Crystal record: MgY2N (P63/mmc)

MgY2N was derived from MgSc2N (P63/mmc; itself a constructed crystal) by replacing Sc by Y.

We optimised the atoms and lattice with plane-wave r2SCAN in our DFT code, keeping the symmetry. We then ran the hybrid HSE06 (our DFT code) on the result. For comparison we relaxed it with PBEsol (our DFT code) and the machine-learned potential PET-OMat-S.

Computing times, on virtual CPUs of a shared AMD EPYC server
Method | k-points | One run
r2SCAN (our DFT code) | 13×13×2 | 42 s on 1 CPU
r2SCAN (VASP) | 13×13×2 | not given
PBEsol (our DFT code) | 13×13×2 | 25 s on 1 CPU
TASK (VASP) | 13×13×2 | not given
HSE06 (our DFT code) | 11×11×2 | 41 s on 6 CPUs
HSEsol (our DFT code) | 11×11×2 | 42 s on 6 CPUs
PET-OMat-S | n/a | under 1 s on 1 CPU
One run is the wall time to compute the 8-atom cell from scratch, at fixed geometry with those k-points, plus any analysis of its bands, orbitals and charges, which differs between methods.

HSE06 tends to make a metal's bands too wide and its moments too large, so a GGA is often nearer to measurement. The density of states is a broadened average over interpolated bands, and can be 20% or more from the value at the Fermi level itself.

data_MgY2N
_symmetry_space_group_name_H-M 'P63/mmc'
_symmetry_Int_Tables_number 194
_cell_length_a 3.494
_cell_length_b 3.494
_cell_length_c 16.77
_cell_angle_alpha 90
_cell_angle_beta 90
_cell_angle_gamma 120
loop_
_atom_site_label
_atom_site_fract_x
_atom_site_fract_y
_atom_site_fract_z
N1 0 0 0
Mg1 0.3333 0.6667 0.25
Y1 0.6667 0.3333 0.0795

At 0 K, PBEsol finds an imaginary vibration in a supercell of 256 atoms, which may only come from too few k-points.

Property | r2SCAN | HSE06 | PBEsol | PET-OMat-S
Formation energy (eV/atom) | −0.916 | n/a | −0.892 | −0.859
Volume per atom (Å³) | 22.16 | n/a | 21.47 | 22.15
Bulk modulus (GPa) | n/a | n/a | 64 | 56
Density of states at E_F (states/eV per atom) | 1.04 | 0.86 | 1.03 | n/a
Shear modulus (GPa) | n/a | n/a | 14 | 28
Highest phonon at Γ (cm⁻¹) | n/a | n/a | 401 | 375

It has no band gap in r2SCAN, and the states at the Fermi level are mainly Y d. It has none in HSE06 or HSEsol either.